Relaxed structures from a DFT study of these cases:
- the reaction Al* + F* + H(Me2amd)(g) → Al(Me2amd)* + HF(g) (Me2amd = N,N'-dimethylacetamidinate) at the added Al atom (originally bonded to 5 F) on α-AlF3(01-12) with one added AlF3 unit
- the reaction Al(Me2amd)* + 2 F* → AlF2(Me2amd)(g) (Me2amd = N,N'-dimethylacetamidinate) at the added Al atom (originally bonded to 5 F) on α-AlF3(01-12) with one added AlF3 unit
- the reaction Al* + 3 F* → AlF3(g) at the added Al atom (originally bonded to 5 F) on α-AlF3(01-12) with one added AlF3 unit
- the reaction Al* + 3 F* + H(Me2amd)(g) → AlF2(Me2amd)(g) + HF(g) (Me2amd = N,N'-dimethylacetamidinate) at the added Al atom (originally bonded to 5 F) on α-AlF3(01-12) with one added AlF3 unit
- the etch reaction AlF3(s) + H(Me2amd)(g) → AlF2(Me2amd)(g) + HF(g) (Me2amd = N,N'-dimethylacetamidinate) of bulk AlF3 (R-3c)
- the added Al atom (originally bonded to 5 F) carrying 1 Me2amd (the surface has 1 F fewer; Me2amd = N,N'-dimethylacetamidinate) on α-AlF3(01-12) with one added AlF3 unit

They can include metastable forms and reference structures, such as a clean host or a free molecule. Learned potentials proposed many of the starting structures, and made any amorphous part.

A slab (Al49C4F146H9N2), relaxed in r2SCAN+rVV10 with the first 56 atoms held:
210
Lattice="13.872 0 0 0.5614 13.8607 0 0 0 32.5" pbc="T T F"
F 6.68 0.451 6
F 13.616 0.451 6.001
F 3.353 3.916 6
F 10.285 3.914 6.001
F 6.958 7.379 6.001
F 13.898 7.383 6
F 3.633 10.847 6
F 10.57 10.849 6.001
F 1.965 0.369 7.363
F 8.901 0.369 7.363
F 3.991 1.794 7.396
F 10.927 1.794 7.397
F 5.574 3.834 7.363
F 12.509 3.834 7.362
F 0.663 5.26 7.395
F 7.6 5.259 7.396
F 2.246 7.3 7.363
F 9.181 7.299 7.362
F 4.272 8.725 7.396
F 11.207 8.725 7.395
F 5.854 10.765 7.363
F 12.791 10.765 7.363
F 0.944 12.19 7.396
F 7.88 12.19 7.396
Al 0.153 0.141 7.579
Al 7.089 0.141 7.579
Al 3.762 3.606 7.579
Al 10.697 3.606 7.58
Al 0.434 7.072 7.579
Al 7.37 7.071 7.579
Al 4.042 10.536 7.579
Al 10.978 10.537 7.579
Al 3.605 0.18 7.966
Al 10.541 0.18 7.967
Al 0.277 3.646 7.966
Al 7.214 3.645 7.967
Al 3.886 7.111 7.966
Al 10.822 7.111 7.965
Al 0.559 10.576 7.966
Al 7.494 10.576 7.966
F 6.93 1.913 8.076
F 13.866 1.913 8.076
F 2.002 3.298 8.083
F 8.938 3.297 8.086
F 3.603 5.378 8.076
F 10.539 5.378 8.075
F 5.611 6.763 8.085
F 12.546 6.763 8.082
F 7.211 8.843 8.075
F 14.147 8.843 8.077
F 2.283 10.227 8.084
F 9.219 10.228 8.083
F 3.883 12.308 8.076
F 10.819 12.308 8.077
F 5.891 13.693 8.084
F 12.827 13.693 8.084
F 4.141 3.341 9.423
F 11.073 3.343 9.425
F 0.812 6.8 9.416
F 7.746 6.805 9.425
F 4.421 10.27 9.428
F 11.354 10.269 9.42
F 8.038 13.733 9.419
F 1.076 13.757 9.462
F 3.288 0.61 9.607
F 10.246 0.605 9.621
F 6.896 4.07 9.615
F 13.838 4.054 9.617
F 3.573 7.526 9.617
F 10.503 7.534 9.614
F 7.182 11.001 9.614
F 14.119 11.002 9.612
F 5.467 0.604 10.843
F 12.4 0.603 10.947
F 0.669 2.012 10.938
F 7.604 2.018 10.886
F 2.131 4.066 10.877
F 9.059 4.067 10.874
F 4.274 5.476 10.895
F 11.204 5.484 10.885
F 5.735 7.522 10.883
F 12.667 7.531 10.871
F 0.948 8.941 10.858
F 7.886 8.946 10.883
F 2.418 10.987 10.886
F 9.344 10.995 10.875
F 4.572 12.406 10.89
F 11.493 12.414 10.885
Al 7.211 0.277 11.133
Al 3.877 3.739 11.14
Al 10.813 3.743 11.142
Al 0.549 7.207 11.129
Al 7.487 7.208 11.14
Al 11.099 10.675 11.135
Al 0.282 0.271 11.227
Al 4.166 10.665 11.153
Al 3.752 0.281 11.32
Al 7.349 3.748 11.349
Al 10.956 7.213 11.349
Al 0.698 10.669 11.341
Al 7.633 10.677 11.347
Al 10.683 0.283 11.364
Al 0.412 3.745 11.355
Al 4.02 7.205 11.353
F 3.499 2.042 11.608
F 10.419 2.048 11.617
F 5.597 3.42 11.613
F 12.526 3.43 11.616
F 7.1 5.51 11.618
F 14.029 5.514 11.597
F 2.266 6.884 11.612
F 9.202 6.889 11.616
F 3.776 8.962 11.614
F 10.705 8.976 11.612
F 5.888 10.34 11.609
F 12.812 10.342 11.601
F 7.381 12.441 11.613
F 14.321 12.417 11.624
F 2.582 13.796 11.615
F 9.484 13.819 11.608
F 6.894 0.74 12.878
F 3.575 4.179 12.893
F 10.485 4.211 12.876
F 7.176 7.676 12.88
F 14.111 7.677 12.862
F 3.887 11.096 12.894
F 10.782 11.138 12.868
F 4.23 0.065 13.026
F 0.028 0.674 12.974
F 1.085 10.352 13.047
F 11.031 0.011 13.085
F 0.819 3.521 13.063
F 7.732 3.477 13.072
F 4.406 6.918 13.076
F 11.341 6.942 13.071
F 8.016 10.409 13.072
F 2.187 0.722 14.284
F 1.244 12.494 14.347
F 11.187 2.157 14.443
F 5.713 4.117 14.409
F 12.64 4.144 14.379
F 0.944 5.626 14.393
F 7.864 5.615 14.417
F 2.398 7.575 14.428
F 9.328 7.57 14.43
F 4.567 9.056 14.374
F 11.486 9.075 14.413
F 12.941 11.034 14.381
F 8.13 12.546 14.424
Al 7.305 0.423 14.526
F 9.042 0.634 14.451
Al 10.908 3.891 14.523
Al 0.648 7.352 14.509
Al 7.586 7.351 14.526
Al 11.205 10.814 14.511
F 6.018 11.042 14.46
F 4.278 2.162 14.585
Al 3.97 3.912 14.552
Al 4.272 10.788 14.575
Al 0.447 0.386 14.724
Al 3.87 0.395 14.8
Al 10.834 0.395 14.927
Al 0.528 3.882 14.893
Al 7.48 3.87 14.907
Al 4.161 7.346 14.908
Al 11.098 7.331 14.913
Al 0.833 10.801 14.859
Al 7.783 10.79 14.909
F 4.085 12.498 14.969
F 5.659 0.107 15.126
F 12.596 0.077 15.082
F 0.213 2.128 15.058
F 7.161 2.068 15.126
F 2.346 3.588 15.117
F 9.275 3.57 15.1
F 10.772 5.536 15.139
F 5.961 7.027 15.112
F 12.895 7.018 15.09
F 0.513 8.99 15.115
F 7.458 8.995 15.139
F 2.62 10.456 15.079
F 9.575 10.477 15.077
F 11.064 12.444 15.141
F 3.856 5.553 15.165
F 0.982 0.128 16.41
F 3.494 0.592 16.49
F 10.519 0.792 16.514
F 0.229 4.338 16.466
F 7.174 4.275 16.491
F 3.876 7.813 16.489
F 10.817 7.758 16.497
F 0.523 11.154 16.464
F 7.552 11.201 16.511
H 4.434 10.498 16.634
H 5.494 11.864 17.126
C 4.653 11.258 17.447
Al 2.747 13.792 17.738
N 3.536 12.063 17.793
H 2.589 9.515 18.004
H 5.002 10.607 18.253
C 2.475 11.585 18.492
F 2.343 1.308 18.639
H 13.521 11.982 18.693
C 2.306 10.152 18.844
N 1.662 12.572 18.776
H 1.28 9.937 19.13
C 14.24 12.416 19.394
H 2.965 9.895 19.678
H 13.877 13.397 19.694
H 14.286 11.787 20.286

A slab (Al49C4F146H9N2), relaxed in r2SCAN+rVV10 with the first 56 atoms held:
210
Lattice="13.872 0 0 0.5614 13.8607 0 0 0 32.5" pbc="T T F"
F 6.68 0.451 6
F 13.616 0.451 6.001
F 3.353 3.916 6
F 10.285 3.914 6.001
F 6.958 7.379 6.001
F 13.898 7.383 6
F 3.633 10.847 6
F 10.57 10.849 6.001
F 1.965 0.369 7.363
F 8.901 0.369 7.363
F 3.991 1.794 7.396
F 10.927 1.794 7.397
F 5.574 3.834 7.363
F 12.509 3.834 7.362
F 0.663 5.26 7.395
F 7.6 5.259 7.396
F 2.246 7.3 7.363
F 9.181 7.299 7.362
F 4.272 8.725 7.396
F 11.207 8.725 7.395
F 5.854 10.765 7.363
F 12.791 10.765 7.363
F 0.944 12.19 7.396
F 7.88 12.19 7.396
Al 0.153 0.141 7.579
Al 7.089 0.141 7.579
Al 3.762 3.606 7.579
Al 10.697 3.606 7.58
Al 0.434 7.072 7.579
Al 7.37 7.071 7.579
Al 4.042 10.536 7.579
Al 10.978 10.537 7.579
Al 3.605 0.18 7.966
Al 10.541 0.18 7.967
Al 0.277 3.646 7.966
Al 7.214 3.645 7.967
Al 3.886 7.111 7.966
Al 10.822 7.111 7.965
Al 0.559 10.576 7.966
Al 7.494 10.576 7.966
F 6.93 1.913 8.076
F 13.866 1.913 8.076
F 2.002 3.298 8.083
F 8.938 3.297 8.086
F 3.603 5.378 8.076
F 10.539 5.378 8.075
F 5.611 6.763 8.085
F 12.546 6.763 8.082
F 7.211 8.843 8.075
F 14.147 8.843 8.077
F 2.283 10.227 8.084
F 9.219 10.228 8.083
F 3.883 12.308 8.076
F 10.819 12.308 8.077
F 5.891 13.693 8.084
F 12.827 13.693 8.084
F 11.079 3.346 9.422
F 0.808 6.815 9.416
F 7.75 6.808 9.422
F 4.419 10.253 9.415
F 11.352 10.275 9.426
F 8.039 13.73 9.419
F 1.081 13.757 9.446
F 4.115 3.357 9.466
F 3.282 0.611 9.602
F 10.237 0.609 9.617
F 13.861 4.044 9.621
F 6.919 4.071 9.617
F 3.565 7.518 9.616
F 10.502 7.544 9.611
F 7.177 11.002 9.615
F 14.112 10.981 9.617
F 5.466 0.588 10.845
F 4.56 12.389 10.829
F 12.399 0.604 10.919
F 7.628 2.011 10.876
F 9.08 4.082 10.881
F 4.272 5.468 10.94
F 11.213 5.498 10.881
F 5.731 7.524 10.859
F 12.663 7.561 10.88
F 0.94 8.939 10.902
F 7.877 8.953 10.885
F 2.403 10.978 10.88
F 9.339 11.004 10.881
F 11.491 12.42 10.885
F 0.675 2.015 10.987
F 2.136 4.057 10.967
Al 7.213 0.281 11.133
Al 10.822 3.753 11.137
Al 0.543 7.209 11.132
Al 7.478 7.207 11.137
Al 4.156 10.661 11.126
Al 11.091 10.683 11.14
Al 0.281 0.262 11.191
Al 3.895 3.723 11.238
Al 3.752 0.256 11.304
Al 4.017 7.199 11.349
Al 10.949 7.227 11.345
Al 7.625 10.681 11.349
Al 10.68 0.292 11.353
Al 7.366 3.744 11.356
Al 0.413 3.761 11.365
Al 0.688 10.664 11.358
F 3.507 1.995 11.626
F 10.423 2.056 11.615
F 5.633 3.385 11.604
F 12.529 3.424 11.601
F 7.105 5.509 11.617
F 13.996 5.53 11.559
F 2.257 6.886 11.611
F 9.198 6.898 11.612
F 3.769 8.971 11.602
F 10.691 8.989 11.615
F 12.802 10.347 11.619
F 5.872 10.354 11.616
F 7.38 12.445 11.615
F 14.312 12.41 11.606
F 2.574 13.773 11.595
F 9.485 13.82 11.616
F 13.878 0.61 12.933
F 6.884 0.747 12.88
F 10.57 4.232 12.886
F 14.095 7.609 12.897
F 7.156 7.69 12.868
F 3.841 11.137 12.869
F 10.782 11.157 12.881
F 3.665 4.109 12.979
F 4.767 13.738 12.998
F 11.035 0.016 13.075
F 7.819 3.462 13.056
F 0.693 3.691 13.108
F 4.427 6.986 13.058
F 11.329 6.97 13.07
F 1.062 10.362 13.083
F 8.011 10.425 13.077
F 2.179 0.62 14.301
F 4.29 2.029 14.269
F 5.81 4.138 14.292
F 11.213 2.172 14.382
F 7.905 5.642 14.38
F 2.361 7.579 14.363
F 9.306 7.632 14.403
F 4.542 9.075 14.432
F 11.45 9.107 14.431
F 5.986 11.052 14.414
F 1.25 12.481 14.387
F 8.121 12.568 14.429
Al 7.297 0.449 14.531
F 9.043 0.654 14.454
Al 10.896 3.902 14.546
Al 7.565 7.362 14.515
Al 4.25 10.803 14.513
Al 11.18 10.845 14.532
F 12.928 11.04 14.452
Al 0.628 7.371 14.554
Al 0.419 0.351 14.65
Al 3.907 0.373 14.73
F 12.637 4.158 14.734
Al 4.099 3.804 14.757
F 0.891 5.636 14.784
Al 10.826 0.423 14.897
F 0.181 2.087 14.858
Al 7.479 3.897 14.893
Al 4.138 7.307 14.883
Al 11.048 7.364 14.901
Al 0.829 10.795 14.921
Al 7.751 10.809 14.912
F 2.308 3.505 14.985
Al 0.56 3.835 14.968
F 3.816 5.564 15.031
F 5.656 0.105 15.146
F 12.591 0.061 15.071
F 7.164 2.083 15.142
F 9.289 3.548 15.108
F 10.717 5.569 15.104
F 5.952 7.031 15.112
F 12.847 7.072 15.099
F 7.433 9.014 15.129
F 2.639 10.483 15.116
F 9.549 10.521 15.109
F 4.129 12.475 15.128
F 11.047 12.484 15.15
F 0.517 9 15.176
F 0.902 0.318 16.447
F 4.444 3.404 16.36
F 3.47 0.763 16.456
F 10.58 0.881 16.486
F 7.277 4.357 16.479
F 3.793 7.718 16.467
F 10.767 7.746 16.499
F 0.561 11.216 16.511
F 7.444 11.228 16.495
H 13.047 1.882 16.935
N 0.422 3.676 16.889
H 1.948 5.683 16.964
H 12.264 3.41 17.305
C 13.194 2.846 17.418
Al 2.11 0.866 17.569
C 1.571 3.681 17.585
H 3.379 4.876 17.649
C 2.299 4.975 17.706
N 2.023 2.598 18.221
H 13.337 2.673 18.485
H 4.059 3.055 18.668
H 2.042 5.399 18.684
F 2.895 13.62 18.75
C 3.138 2.778 19.184
H 3.287 1.843 19.722
H 2.886 3.545 19.916

A slab (Al49C4F146H9N2), relaxed in r2SCAN+rVV10 with the first 56 atoms held:
210
Lattice="13.872 0 0 0.5614 13.8607 0 0 0 32.5" pbc="T T F"
F 6.68 0.451 6
F 13.616 0.451 6.001
F 3.353 3.916 6
F 10.285 3.914 6.001
F 6.958 7.379 6.001
F 13.898 7.383 6
F 3.633 10.847 6
F 10.57 10.849 6.001
F 1.965 0.369 7.363
F 8.901 0.369 7.363
F 3.991 1.794 7.396
F 10.927 1.794 7.397
F 5.574 3.834 7.363
F 12.509 3.834 7.362
F 0.663 5.26 7.395
F 7.6 5.259 7.396
F 2.246 7.3 7.363
F 9.181 7.299 7.362
F 4.272 8.725 7.396
F 11.207 8.725 7.395
F 5.854 10.765 7.363
F 12.791 10.765 7.363
F 0.944 12.19 7.396
F 7.88 12.19 7.396
Al 0.153 0.141 7.579
Al 7.089 0.141 7.579
Al 3.762 3.606 7.579
Al 10.697 3.606 7.58
Al 0.434 7.072 7.579
Al 7.37 7.071 7.579
Al 4.042 10.536 7.579
Al 10.978 10.537 7.579
Al 3.605 0.18 7.966
Al 10.541 0.18 7.967
Al 0.277 3.646 7.966
Al 7.214 3.645 7.967
Al 3.886 7.111 7.966
Al 10.822 7.111 7.965
Al 0.559 10.576 7.966
Al 7.494 10.576 7.966
F 6.93 1.913 8.076
F 13.866 1.913 8.076
F 2.002 3.298 8.083
F 8.938 3.297 8.086
F 3.603 5.378 8.076
F 10.539 5.378 8.075
F 5.611 6.763 8.085
F 12.546 6.763 8.082
F 7.211 8.843 8.075
F 14.147 8.843 8.077
F 2.283 10.227 8.084
F 9.219 10.228 8.083
F 3.883 12.308 8.076
F 10.819 12.308 8.077
F 5.891 13.693 8.084
F 12.827 13.693 8.084
F 11.084 3.344 9.419
F 0.808 6.811 9.416
F 7.751 6.81 9.423
F 4.419 10.252 9.414
F 11.352 10.275 9.426
F 8.04 13.729 9.417
F 1.078 13.755 9.449
F 4.118 3.358 9.467
F 3.276 0.615 9.599
F 10.239 0.608 9.618
F 13.859 4.045 9.623
F 6.912 4.074 9.615
F 3.569 7.516 9.618
F 10.503 7.545 9.611
F 7.177 11.003 9.614
F 14.112 10.982 9.618
F 5.464 0.588 10.837
F 4.557 12.39 10.824
F 12.398 0.603 10.926
F 7.623 2.013 10.869
F 9.077 4.079 10.867
F 4.275 5.469 10.947
F 11.213 5.499 10.876
F 5.734 7.528 10.863
F 12.664 7.553 10.881
F 0.941 8.939 10.9
F 7.879 8.955 10.885
F 2.402 10.977 10.879
F 9.34 11.006 10.883
F 11.49 12.419 10.89
F 0.672 2.012 10.979
F 2.137 4.058 10.953
Al 7.211 0.284 11.129
Al 10.822 3.753 11.131
Al 0.546 7.206 11.131
Al 7.48 7.209 11.138
Al 4.155 10.661 11.125
Al 11.092 10.683 11.141
Al 0.279 0.262 11.197
Al 3.891 3.725 11.241
Al 3.749 0.258 11.295
Al 10.95 7.226 11.343
Al 7.625 10.684 11.349
Al 10.678 0.293 11.355
Al 7.364 3.746 11.35
Al 0.418 3.756 11.367
Al 4.021 7.2 11.352
Al 0.688 10.664 11.358
F 3.505 1.996 11.624
F 10.424 2.058 11.613
F 5.629 3.389 11.608
F 12.531 3.429 11.608
F 7.106 5.512 11.615
F 14.007 5.524 11.574
F 2.261 6.886 11.611
F 9.199 6.899 11.613
F 3.77 8.971 11.603
F 10.693 8.988 11.614
F 12.802 10.347 11.62
F 5.872 10.356 11.614
F 7.378 12.447 11.613
F 14.312 12.411 11.611
F 2.573 13.773 11.595
F 9.483 13.822 11.614
F 13.88 0.615 12.943
F 6.882 0.752 12.873
F 10.548 4.235 12.87
F 14.1 7.617 12.888
F 7.169 7.696 12.873
F 3.839 11.137 12.866
F 10.782 11.149 12.886
F 7.816 3.464 13.048
F 3.641 4.109 12.985
F 4.764 13.741 12.987
F 11.031 0.016 13.078
F 0.742 3.644 13.101
F 4.438 6.988 13.061
F 11.318 6.978 13.072
F 1.061 10.371 13.087
F 8.013 10.428 13.076
F 2.169 0.635 14.304
F 4.288 2.041 14.258
F 5.806 4.155 14.28
F 2.377 7.594 14.342
F 9.043 0.662 14.447
F 11.222 2.172 14.385
F 7.905 5.649 14.366
F 4.548 9.081 14.442
F 5.984 11.061 14.401
F 1.247 12.486 14.417
F 8.126 12.574 14.422
Al 7.299 0.456 14.523
Al 10.904 3.9 14.521
Al 0.652 7.362 14.537
Al 7.562 7.366 14.522
F 9.309 7.633 14.463
F 11.442 9.105 14.456
Al 4.249 10.808 14.51
Al 11.175 10.847 14.539
F 12.924 11.035 14.462
F 12.658 4.175 14.598
Al 0.405 0.358 14.669
Al 3.908 0.38 14.707
Al 4.091 3.815 14.761
F 0.915 5.63 14.76
Al 10.823 0.425 14.903
F 0.135 2.088 14.901
Al 7.476 3.904 14.881
Al 4.137 7.309 14.888
Al 11.062 7.356 14.903
Al 0.828 10.791 14.928
Al 7.745 10.819 14.907
F 2.296 3.477 15.044
Al 0.562 3.812 14.962
F 3.791 5.57 15.035
F 12.58 0.046 15.077
F 5.656 0.109 15.126
F 7.161 2.091 15.133
F 9.293 3.554 15.088
F 10.731 5.561 15.094
F 5.95 7.031 15.121
F 12.866 7.062 15.068
F 7.424 9.022 15.128
F 2.641 10.486 15.118
F 9.542 10.524 15.117
F 4.126 12.484 15.115
F 0.525 8.99 15.17
F 11.036 12.485 15.153
F 3.504 0.786 16.426
F 4.476 3.435 16.352
F 0.905 0.385 16.455
F 10.564 0.888 16.487
F 7.289 4.37 16.467
F 3.782 7.72 16.471
F 10.851 7.689 16.526
F 0.557 11.186 16.523
F 7.428 11.244 16.488
N 0.286 3.923 16.871
H 12.664 5.49 16.901
H 12.072 3.817 17.045
C 12.878 4.507 17.321
Al 2.126 1.117 17.452
C 1.253 3.913 17.805
N 2.117 2.911 17.901
H 12.831 4.578 18.405
H 3.856 3.955 18.55
H 2.39 5.523 18.552
H 0.659 5.839 18.566
H 3.943 2.224 18.71
C 1.409 5.076 18.741
F 2.263 0.211 18.808
C 3.273 3.077 18.815
H 1.393 4.782 19.791
H 2.943 3.12 19.854

A slab (Al49C4F146H9N2), relaxed in r2SCAN+rVV10 with the first 56 atoms held:
210
Lattice="13.872 0 0 0.5614 13.8607 0 0 0 32.5" pbc="T T F"
F 6.68 0.451 6
F 13.616 0.451 6.001
F 3.353 3.916 6
F 10.285 3.914 6.001
F 6.958 7.379 6.001
F 13.898 7.383 6
F 3.633 10.847 6
F 10.57 10.849 6.001
F 1.965 0.369 7.363
F 8.901 0.369 7.363
F 3.991 1.794 7.396
F 10.927 1.794 7.397
F 5.574 3.834 7.363
F 12.509 3.834 7.362
F 0.663 5.26 7.395
F 7.6 5.259 7.396
F 2.246 7.3 7.363
F 9.181 7.299 7.362
F 4.272 8.725 7.396
F 11.207 8.725 7.395
F 5.854 10.765 7.363
F 12.791 10.765 7.363
F 0.944 12.19 7.396
F 7.88 12.19 7.396
Al 0.153 0.141 7.579
Al 7.089 0.141 7.579
Al 3.762 3.606 7.579
Al 10.697 3.606 7.58
Al 0.434 7.072 7.579
Al 7.37 7.071 7.579
Al 4.042 10.536 7.579
Al 10.978 10.537 7.579
Al 3.605 0.18 7.966
Al 10.541 0.18 7.967
Al 0.277 3.646 7.966
Al 7.214 3.645 7.967
Al 3.886 7.111 7.966
Al 10.822 7.111 7.965
Al 0.559 10.576 7.966
Al 7.494 10.576 7.966
F 6.93 1.913 8.076
F 13.866 1.913 8.076
F 2.002 3.298 8.083
F 8.938 3.297 8.086
F 3.603 5.378 8.076
F 10.539 5.378 8.075
F 5.611 6.763 8.085
F 12.546 6.763 8.082
F 7.211 8.843 8.075
F 14.147 8.843 8.077
F 2.283 10.227 8.084
F 9.219 10.228 8.083
F 3.883 12.308 8.076
F 10.819 12.308 8.077
F 5.891 13.693 8.084
F 12.827 13.693 8.084
F 11.033 3.354 9.428
F 0.813 6.848 9.406
F 7.743 6.805 9.427
F 4.417 10.25 9.418
F 11.348 10.273 9.43
F 8.043 13.734 9.424
F 4.089 3.347 9.455
F 1.082 13.784 9.458
F 3.299 0.615 9.606
F 10.248 0.603 9.624
F 13.896 4.005 9.617
F 6.961 4.065 9.626
F 3.562 7.532 9.612
F 10.499 7.536 9.613
F 14.117 10.948 9.625
F 7.181 10.991 9.62
F 5.479 0.588 10.85
F 4.566 12.381 10.832
F 12.405 0.61 10.935
F 7.658 2.007 10.912
F 4.265 5.465 10.869
F 11.2 5.492 10.902
F 5.723 7.517 10.869
F 12.653 7.592 10.893
F 7.867 8.941 10.905
F 2.402 10.964 10.892
F 9.336 10.997 10.895
F 11.499 12.413 10.892
F 9.078 4.094 10.993
F 0.945 8.931 10.969
Al 7.224 0.273 11.142
F 0.689 2.022 11.108
F 2.122 4.053 11.101
Al 0.532 7.21 11.13
Al 7.468 7.196 11.144
Al 4.154 10.654 11.133
Al 11.092 10.679 11.147
Al 0.285 0.252 11.219
Al 3.908 3.72 11.208
Al 10.815 3.741 11.161
Al 3.763 0.251 11.313
Al 4.007 7.187 11.34
Al 10.941 7.226 11.347
Al 10.689 0.285 11.367
Al 7.362 3.733 11.387
Al 0.369 3.776 11.368
F 13.937 5.542 11.422
Al 0.687 10.66 11.379
Al 7.623 10.672 11.359
F 5.642 3.345 11.548
F 12.507 3.361 11.502
F 3.517 2.001 11.638
F 10.401 2.045 11.635
F 7.081 5.499 11.629
F 2.248 6.859 11.594
F 9.186 6.889 11.613
F 3.768 8.957 11.611
F 10.674 8.987 11.618
F 5.87 10.346 11.622
F 12.799 10.336 11.634
F 7.381 12.436 11.622
F 14.305 12.395 11.577
F 2.586 13.76 11.581
F 9.495 13.797 11.62
F 6.898 0.732 12.891
F 3.866 4.196 12.927
F 14.096 7.475 12.933
F 7.14 7.647 12.888
F 3.842 11.126 12.878
F 10.787 11.155 12.891
F 13.876 0.485 12.962
F 10.708 4.201 12.952
F 4.798 13.731 12.995
F 11.059 0.005 13.088
F 7.706 3.487 13.132
F 0.329 3.963 13.133
F 4.4 6.936 13.054
F 11.315 6.964 13.067
F 1.059 10.401 13.116
F 7.997 10.399 13.091
F 2.206 0.625 14.196
F 4.331 2.028 14.261
F 9.054 0.615 14.431
F 11.227 2.16 14.404
F 2.213 3.455 14.432
F 2.334 7.479 14.351
F 9.275 7.59 14.383
F 4.499 9.043 14.406
F 11.442 9.093 14.402
F 8.122 12.527 14.44
Al 7.311 0.405 14.537
F 7.845 5.604 14.526
Al 7.534 7.335 14.54
Al 4.237 10.781 14.523
Al 11.182 10.832 14.541
F 5.978 11.002 14.456
F 12.932 11.019 14.501
Al 10.932 3.878 14.643
F 5.737 4.053 14.627
Al 0.61 7.303 14.612
F 1.267 12.486 14.551
Al 0.45 0.387 14.71
Al 3.896 0.357 14.737
F 13.92 2.126 14.653
Al 3.975 3.773 14.679
Al 10.848 0.407 14.917
Al 0.551 3.776 14.932
Al 4.098 7.271 14.879
Al 11.021 7.362 14.887
Al 7.751 10.777 14.93
Al 7.48 3.839 15.009
Al 0.83 10.78 14.977
F 5.661 0.078 15.135
F 12.604 0.063 15.136
F 9.297 3.53 15.133
F 3.759 5.509 15.073
F 0.862 5.582 15.075
F 10.702 5.57 15.098
F 5.906 7.012 15.115
F 12.812 7.046 15.104
F 9.551 10.492 15.114
F 4.126 12.46 15.125
F 7.197 2.022 15.195
F 12.624 4.104 15.197
F 0.528 8.955 15.167
F 7.426 8.979 15.159
F 2.639 10.456 15.152
F 11.051 12.466 15.164
F 1.059 0.738 16.327
F 3.642 3.26 16.323
F 3.494 0.838 16.416
F 10.523 0.871 16.489
F 3.759 7.708 16.456
F 10.731 7.776 16.477
F 7.466 11.193 16.519
F 1.079 3.309 16.604
F 7.318 4.201 16.628
F 0.544 11.098 16.589
Al 2.319 2.025 17.223
H 0.852 13.534 18.457
H 4.925 3.784 18.589
N 1.617 1.217 18.812
N 3.114 2.78 18.792
C 4.054 3.776 19.245
H 3.618 4.78 19.222
C 0.726 0.193 19.306
C 2.388 1.99 19.574
H 13.778 0.609 19.9
H 1.812 13.311 19.915
H 4.398 3.576 20.262
C 2.439 1.969 21.061
H 3.414 1.608 21.393
H 1.668 1.324 21.475
H 2.316 2.978 21.457
